Relaxed crystal structures

Sr3RhZn3 (C2/m), relaxed in r2SCAN:
{"group": "C2/m", "cell": {"a": 11.519, "b": 4.388, "c": 15.758, "beta": 107.47}, "sites": [["Sr", "4i", 0.0246, 0, 0.3908], ["Sr", "4i", 0.1075, 0, 0.9211], ["Sr", "4i", 0.2541, 0, 0.2445], ["Rh", "4i", 0.275, 0, 0.6149], ["Zn", "4i", 0.3118, 0, 0.4621], ["Zn", "4i", 0.4048, 0, 0.9197], ["Zn", "4i", 0.4427, 0, 0.7616]]}

Sc6Rh2Sn (Immm), relaxed in r2SCAN:
{"group": "Immm", "cell": {"a": 8.881, "b": 8.967, "c": 9.636}, "sites": [["Sc", "8l", 0, 0.2908, 0.2374], ["Sc", "8m", 0.1976, 0, 0.1722], ["Sc", "8n", 0.2874, 0.315, 0], ["Rh", "4g", 0, 0.1628, 0], ["Rh", "4i", 0, 0, 0.3636], ["Sn", "2b", 0, 0.5, 0.5], ["Sn", "2d", 0.5, 0, 0.5]]}

SrRhGa6 (P4/mmm), relaxed in r2SCAN:
{"group": "P4/mmm", "cell": {"a": 4.317, "c": 8.191}, "sites": [["Sr", "1a", 0, 0, 0], ["Rh", "1b", 0, 0, 0.5], ["Ga", "2h", 0.5, 0.5, 0.1511], ["Ga", "4i", 0, 0.5, 0.3348]]}

Sr2RhZn (R3m), relaxed in r2SCAN:
{"group": "R3m", "cell": {"a": 4.339, "c": 23.94}, "sites": [["Sr", "3a", 0, 0, 0], ["Sr", "3a", 0, 0, 0.1677], ["Rh", "3a", 0, 0, 0.417], ["Zn", "3a", 0, 0, 0.7505]]}

Sr2RhZn (Pnma), relaxed in r2SCAN:
{"group": "Pnma", "cell": {"a": 16.696, "b": 4.298, "c": 6.302}, "sites": [["Sr", "4c", 0.041, 0.75, 0.2315], ["Sr", "4c", 0.2217, 0.25, 0.4929], ["Rh", "4c", 0.1358, 0.25, 0.9487], ["Zn", "4c", 0.1087, 0.75, 0.759]]}

YRhIn5 (P4/mmm), relaxed in r2SCAN:
{"group": "P4/mmm", "cell": {"a": 4.628, "c": 7.453}, "sites": [["Y", "1a", 0, 0, 0], ["Rh", "1b", 0, 0, 0.5], ["In", "1c", 0.5, 0.5, 0], ["In", "4i", 0, 0.5, 0.302]]}
